Relaxed structures from a DFT study of the reaction ScCl3* → ScCl2* + Cl* on Al/Sc-terminated Al3Sc(111) precovered with 10.3 H per nm²

They can include metastable forms and reference structures, such as a clean host or a free molecule. Learned potentials proposed many of the starting structures, and made any amorphous part.

A slab (Al48H12Sc16), relaxed in rev-vdW-DF2 with the first 32 atoms held:
76
Lattice="11.5808 0 0 -5.7904 10.0292 0 0 0 25" pbc="T T F"
Sc 0 0 6
Al 2.895 0 6
Sc 5.79 0 6
Al 8.686 0 6
Al -1.448 2.507 6
Al 1.448 2.507 6
Al 4.343 2.507 6
Al 7.238 2.507 6
Sc -2.895 5.015 6
Al 0 5.015 6
Sc 2.895 5.015 6
Al 5.79 5.015 6
Al -4.343 7.522 6
Al -1.448 7.522 6
Al 1.448 7.522 6
Al 4.343 7.522 6
Al 1.448 0.836 8.364
Al 4.343 0.836 8.364
Al 7.238 0.836 8.364
Al 10.133 0.836 8.364
Sc 0 3.343 8.364
Al 2.895 3.343 8.364
Sc 5.79 3.343 8.364
Al 8.686 3.343 8.364
Al -1.448 5.85 8.364
Al 1.448 5.85 8.364
Al 4.343 5.85 8.364
Al 7.238 5.85 8.364
Sc -2.895 8.358 8.364
Al 0 8.358 8.364
Sc 2.895 8.358 8.364
Al 5.79 8.358 8.364
Sc 2.874 1.645 10.641
Al -1.469 4.188 10.739
Al 1.495 4.209 10.734
Al 7.263 4.192 10.709
Sc -0.029 6.666 10.661
Al 1.439 9.203 10.74
Al 4.363 9.198 10.728
Al 0.016 1.721 10.796
Al 5.771 1.678 10.784
Sc 8.68 1.669 10.811
Al 4.344 4.163 10.787
Al -2.927 6.704 10.773
Al 2.908 6.703 10.757
Sc 5.777 6.673 10.796
Al -4.33 9.21 10.774
Al -1.415 9.213 10.753
Al 1.359 7.484 12.93
Al 2.894 9.999 13.032
Al 4.235 2.461 13.063
Al 1.558 2.627 13.102
Al 0.039 4.981 13.058
Sc -2.869 5.05 13.135
Al -1.448 7.567 13.056
Al 4.477 7.569 13.135
Al 2.955 0.001 13.184
Sc 0.007 0.095 13.176
Al -1.41 2.589 13.164
Al 7.209 2.615 13.154
Al 5.865 4.921 13.154
Al -4.287 7.607 13.227
Sc 5.915 0.048 13.262
Sc 3.027 5.157 13.263
H 4.231 9.156 14.031
H 1.567 1.027 14.078
H -1.287 5.976 14.092
H 1.293 5.968 14.075
H -0.021 8.177 14.086
H 8.809 3.307 14.178
H 7.261 6.041 14.176
H 3.566 6.804 14.331
H 1.835 9.771 14.33
H 10.637 1.462 14.352
H 6.495 1.663 14.364
H 4.702 4.871 14.384
